Relaxed crystal structures

Hf6Ti20FeC27 (Fm-3m), relaxed in r2SCAN:
{"group": "Fm-3m", "cell": {"a": 13.186}, "sites": [["Fe", "4a", 0, 0, 0], ["Hf", "24e", 0.3288, 0, 0], ["Ti", "48h", 0, 0.1661, 0.1661], ["Ti", "32f", 0.3315, 0.3315, 0.3315], ["C", "24e", 0.1596, 0, 0], ["C", "32f", 0.1666, 0.1666, 0.1666], ["C", "48i", 0.5, 0.1707, 0.1707], ["C", "4b", 0.5, 0.5, 0.5]]}

Ti4Mn2AlC5 (P63/mmc), relaxed in r2SCAN:
{"group": "P6_3/mmc", "cell": {"a": 3.005, "c": 32.53}, "sites": [["C", "2a", 0, 0, 0], ["Ti", "4f", "1/3", "2/3", 0.0385], ["C", "4f", "2/3", "1/3", 0.0779], ["Ti", "4e", 0, 0, 0.1152], ["C", "4f", "1/3", "2/3", 0.1573], ["Mn", "4f", "2/3", "1/3", 0.1858], ["Al", "2b", 0, 0, 0.25]]}

Ti4Cr2AlC5 (P63/mmc), relaxed in r2SCAN:
{"group": "P6_3/mmc", "cell": {"a": 3.029, "c": 32.652}, "sites": [["C", "2a", 0, 0, 0], ["Ti", "4f", "1/3", "2/3", 0.038], ["C", "4f", "2/3", "1/3", 0.0771], ["Ti", "4e", 0, 0, 0.1137], ["C", "4f", "1/3", "2/3", 0.1558], ["Cr", "4f", "2/3", "1/3", 0.1846], ["Al", "2b", 0, 0, 0.25]]}

Ti4Cr2AlC5 (P63/mmc), relaxed in PBEsol:
{"group": "P6_3/mmc", "cell": {"a": 2.974, "c": 32.282}, "sites": [["C", "2a", 0, 0, 0], ["Ti", "4f", "1/3", "2/3", 0.0386], ["C", "4f", "2/3", "1/3", 0.0777], ["Ti", "4e", 0, 0, 0.1154], ["C", "4f", "1/3", "2/3", 0.1564], ["Cr", "4f", "2/3", "1/3", 0.1864], ["Al", "2b", 0, 0, 0.25]]}

Ti4Fe2AlC5 (P63/mmc), relaxed in r2SCAN:
{"group": "P6_3/mmc", "cell": {"a": 3.006, "c": 31.792}, "sites": [["C", "2a", 0, 0, 0], ["Ti", "4f", "1/3", "2/3", 0.0393], ["C", "4f", "2/3", "1/3", 0.0796], ["Ti", "4e", 0, 0, 0.1177], ["C", "4f", "1/3", "2/3", 0.1609], ["Fe", "4f", "2/3", "1/3", 0.187], ["Al", "2b", 0, 0, 0.25]]}

Ti4Mn2SiC5 (P63/mmc), relaxed in r2SCAN:
{"group": "P6_3/mmc", "cell": {"a": 3.005, "c": 31.694}, "sites": [["C", "2a", 0, 0, 0], ["Ti", "4f", "1/3", "2/3", 0.0396], ["C", "4f", "2/3", "1/3", 0.08], ["Ti", "4e", 0, 0, 0.1188], ["C", "4f", "1/3", "2/3", 0.1609], ["Mn", "4f", "2/3", "1/3", 0.1913], ["Si", "2b", 0, 0, 0.25]]}

Ti4Mn2C5As (P63/mmc), relaxed in PBEsol:
{"group": "P6_3/mmc", "cell": {"a": 3.017, "c": 30.848}, "sites": [["C", "2a", 0, 0, 0], ["Ti", "4f", "1/3", "2/3", 0.04], ["C", "4f", "2/3", "1/3", 0.0807], ["Ti", "4e", 0, 0, 0.1198], ["C", "4f", "1/3", "2/3", 0.1631], ["Mn", "4f", "2/3", "1/3", 0.1907], ["As", "2b", 0, 0, 0.25]]}

Ti4Mn2C5As (P63/mmc), relaxed in r2SCAN:
{"group": "P6_3/mmc", "cell": {"a": 3.051, "c": 31.602}, "sites": [["C", "2a", 0, 0, 0], ["Ti", "4f", "1/3", "2/3", 0.0392], ["C", "4f", "2/3", "1/3", 0.0797], ["Ti", "4e", 0, 0, 0.1179], ["C", "4f", "1/3", "2/3", 0.1603], ["Mn", "4f", "2/3", "1/3", 0.1907], ["As", "2b", 0, 0, 0.25]]}

Ti4Cr2C5As (P63/mmc), relaxed in r2SCAN:
{"group": "P6_3/mmc", "cell": {"a": 3.06, "c": 31.874}, "sites": [["C", "2a", 0, 0, 0], ["Ti", "4f", "1/3", "2/3", 0.0388], ["C", "4f", "2/3", "1/3", 0.0787], ["Ti", "4e", 0, 0, 0.1164], ["C", "4f", "1/3", "2/3", 0.1586], ["Cr", "4f", "2/3", "1/3", 0.1886], ["As", "2b", 0, 0, 0.25]]}

Ti4Cr2SiC5 (P63/mmc), relaxed in r2SCAN:
{"group": "P6_3/mmc", "cell": {"a": 3.026, "c": 31.874}, "sites": [["C", "2a", 0, 0, 0], ["Ti", "4f", "1/3", "2/3", 0.0391], ["C", "4f", "2/3", "1/3", 0.0791], ["Ti", "4e", 0, 0, 0.117], ["C", "4f", "1/3", "2/3", 0.1594], ["Cr", "4f", "2/3", "1/3", 0.1901], ["Si", "2b", 0, 0, 0.25]]}
